Relaxed structures: Pnma GeSe(001) on P-4m2 CdZnTe2(100) [zincblende (110)]

2 cells of GeSe(001) on 3 of CdZnTe2(100), with [010] along [011]; the film is strained by +2.9% and −0.1% in the plane and −2.3% along its normal. The learned potential PET-MAD placed the film on the substrate, for up to three pairs of terminations. DFT then relaxed up to 6 Å on each side of the interface, with the rest of the substrate held and the rest of the film rigid, and the same atoms of each slab alone.

The strained slab of Pnma GeSe(001) alone (40 Ge and 40 Se atoms), relaxed in r2SCAN+rVV10:
80
Lattice="4.4305 6.3806 0 -8.861 6.3806 0 0 0 35.84" pbc="T T F"
Ge -6.812 9.257 6.597
Ge -4.597 12.448 6.598
Se 0.241 4.162 7.83
Se 2.456 7.353 7.83
Se -7.124 7.102 7.976
Se -4.908 10.292 7.975
Ge -5.025 5.623 8.365
Ge -2.81 8.813 8.364
Ge -0.58 2.379 9.521
Ge 1.634 5.57 9.521
Se -2.614 3.815 10.048
Se -0.399 7.005 10.048
Se -4.117 7.354 10.036
Se -1.902 10.544 10.036
Ge -6.207 8.804 10.63
Ge -3.991 11.995 10.63
Ge -1.71 5.55 11.746
Ge 0.505 8.74 11.746
Se -7.054 7.032 12.301
Se -4.839 10.222 12.3
Se 0.33 4.14 12.373
Se 2.545 7.331 12.373
Ge -5.012 5.602 12.84
Ge -2.797 8.793 12.84
Ge -0.579 2.415 14.064
Ge 1.636 5.606 14.064
Se -4.105 7.328 14.529
Se -1.889 10.518 14.529
Se -2.63 3.829 14.611
Se -0.414 7.019 14.611
Ge -6.157 8.739 15.068
Ge -3.941 11.929 15.068
Ge -1.725 5.554 16.298
Ge 0.49 8.744 16.298
Se 0.33 4.14 16.837
Se -7.059 7.017 16.757
Se 2.545 7.331 16.837
Se -4.844 10.207 16.757
Ge -5.012 5.602 17.305
Ge -2.797 8.793 17.305
Ge -0.579 2.415 18.529
Ge 1.636 5.606 18.529
Se -4.105 7.328 18.994
Se -1.889 10.518 18.994
Se -2.63 3.829 19.075
Se -0.414 7.019 19.075
Ge -6.157 8.739 19.532
Ge -3.941 11.929 19.532
Ge -1.725 5.554 20.762
Ge 0.49 8.744 20.762
Se -7.059 7.017 21.222
Se -4.844 10.207 21.222
Se 0.33 4.14 21.301
Se 2.545 7.331 21.301
Ge -5.012 5.602 21.769
Ge -2.797 8.793 21.769
Ge -0.579 2.415 22.993
Ge 1.636 5.606 22.993
Se -2.63 3.829 23.539
Se -0.414 7.019 23.539
Se -4.105 7.328 23.458
Se -1.889 10.518 23.458
Ge -6.147 8.728 24.084
Ge -3.932 11.919 24.084
Ge -1.785 5.604 25.202
Ge 0.43 8.794 25.202
Se 0.29 4.173 25.826
Se -7.049 6.998 25.766
Se 2.505 7.363 25.826
Se -4.834 10.188 25.766
Ge -5.021 5.571 26.349
Ge -2.805 8.761 26.349
Ge -0.593 2.43 27.479
Ge 1.622 5.62 27.479
Se -2.683 3.899 27.927
Se -0.467 7.09 27.927
Se -4.205 7.356 28.019
Se -1.99 10.546 28.019
Ge -2.399 6.076 29.271
Ge -0.184 9.267 29.271

The interface (15 Cd, 40 Ge, 40 Se, 30 Te and 15 Zn atoms), relaxed in r2SCAN+rVV10:
140
Lattice="4.4305 6.3806 0 -8.861 6.3806 0 0 0 60.48" pbc="T T F"
Te -0.002 1.645 7.741
Te -4.432 8.025 7.741
Te -0.002 8.025 7.741
Zn -2.219 2.778 8.53
Zn -6.649 9.159 8.53
Zn -2.218 9.159 8.53
Cd 0.002 0.088 10.085
Cd -4.429 6.468 10.085
Cd 0.001 6.468 10.085
Te -2.216 4.718 10.255
Te 2.215 4.718 10.255
Te -2.216 11.098 10.255
Te 0 1.727 12.41
Zn -2.215 3.19 12.41
Zn 2.215 3.19 12.41
Te -4.431 8.108 12.41
Te 0 8.108 12.41
Zn -2.215 9.571 12.41
Cd 0 0 14.625
Te -2.215 4.653 14.625
Te 2.215 4.653 14.625
Cd -4.43 6.381 14.625
Cd 0 6.381 14.625
Te -2.215 11.034 14.625
Te 0 1.727 16.84
Zn -2.215 3.19 16.84
Zn 2.215 3.19 16.84
Te -4.431 8.108 16.84
Te 0 8.108 16.84
Zn -2.215 9.571 16.84
Cd 0 0 19.056
Te -2.215 4.653 19.056
Te 2.215 4.653 19.056
Cd -4.43 6.381 19.056
Cd 0 6.381 19.056
Te -2.215 11.034 19.056
Te 0 1.727 21.271
Zn -2.215 3.19 21.271
Zn 2.215 3.19 21.271
Te -4.431 8.108 21.271
Te 0 8.108 21.271
Zn -2.215 9.571 21.271
Te -2.195 11.049 23.442
Te 2.219 4.632 23.524
Te -2.22 4.661 23.484
Cd -4.418 6.404 23.499
Cd 0.011 6.386 23.488
Cd -4.43 12.749 23.467
Te -0.007 1.776 25.645
Zn -2.231 3.235 25.723
Te -4.404 8.138 25.712
Te -0.007 8.099 25.737
Zn -2.211 9.598 25.653
Zn 2.231 3.244 25.829
Cd 0.001 5.9 27.411
Cd -4.633 12.443 27.399
Te -6.617 4.836 27.694
Cd -4.165 6.272 27.726
Te -2.173 4.367 28.061
Te 2.201 4.435 28.168
Ge -2.423 9.354 29.937
Ge -4.501 6.294 30.358
Se -4.174 10.695 31.222
Se -4.915 4.009 31.29
Se -6.426 7.479 31.331
Ge -2.805 2.476 31.783
Ge -0.652 5.648 31.833
Se -2.694 7.139 31.755
Ge -7.209 5.635 32.986
Ge -4.997 8.934 32.971
Se -0.382 0.693 33.509
Se 1.811 3.925 33.499
Se -1.906 4.134 33.513
Se 0.324 7.418 33.468
Ge -3.952 5.662 34.071
Ge -1.75 8.884 34.124
Ge 0.523 2.43 35.206
Ge 2.733 5.632 35.214
Se -2.613 7.082 35.748
Se -4.819 3.888 35.805
Se -6.305 7.386 35.826
Se -4.09 10.577 35.826
Ge -2.786 2.468 36.294
Ge -0.57 5.658 36.294
Ge -7.214 5.662 37.518
Ge -4.999 8.852 37.518
Se -1.878 4.193 37.983
Se 0.337 7.384 37.983
Se -0.403 0.695 38.064
Se 1.812 3.885 38.064
Ge -3.931 5.604 38.522
Ge -1.715 8.794 38.522
Ge 0.501 2.419 39.751
Ge 2.717 5.61 39.751
Se -4.833 3.882 40.211
Se -2.618 7.073 40.211
Se -6.305 7.386 40.29
Se -4.09 10.577 40.29
Ge -2.786 2.468 40.758
Ge -0.57 5.658 40.758
Ge -7.214 5.662 41.982
Ge -4.999 8.852 41.982
Se -1.878 4.193 42.447
Se 0.337 7.384 42.447
Se -0.403 0.695 42.528
Se 1.812 3.885 42.528
Ge -3.931 5.604 42.986
Ge -1.715 8.794 42.986
Ge 0.501 2.419 44.216
Ge 2.717 5.61 44.216
Se -4.833 3.882 44.675
Se -2.618 7.073 44.675
Se -6.305 7.386 44.755
Se -4.09 10.577 44.755
Ge -2.786 2.468 45.222
Ge -0.57 5.658 45.222
Ge -7.214 5.662 46.446
Ge -4.999 8.852 46.446
Se -1.878 4.193 46.911
Se 0.337 7.384 46.911
Se -0.403 0.695 46.993
Se 1.812 3.885 46.993
Ge -3.921 5.594 47.537
Ge -1.706 8.784 47.537
Ge 0.441 2.47 48.656
Ge 2.656 5.66 48.656
Se -4.823 3.864 49.219
Se -2.608 7.054 49.219
Se -6.345 7.419 49.279
Se -4.13 10.609 49.279
Ge -2.794 2.437 49.802
Ge -0.579 5.627 49.802
Ge -7.228 5.676 50.933
Ge -5.013 8.866 50.933
Se -0.457 0.765 51.381
Se 1.759 3.955 51.381
Se -1.979 4.221 51.473
Se 0.237 7.412 51.473
Ge -0.173 2.942 52.724
Ge 2.043 6.132 52.724
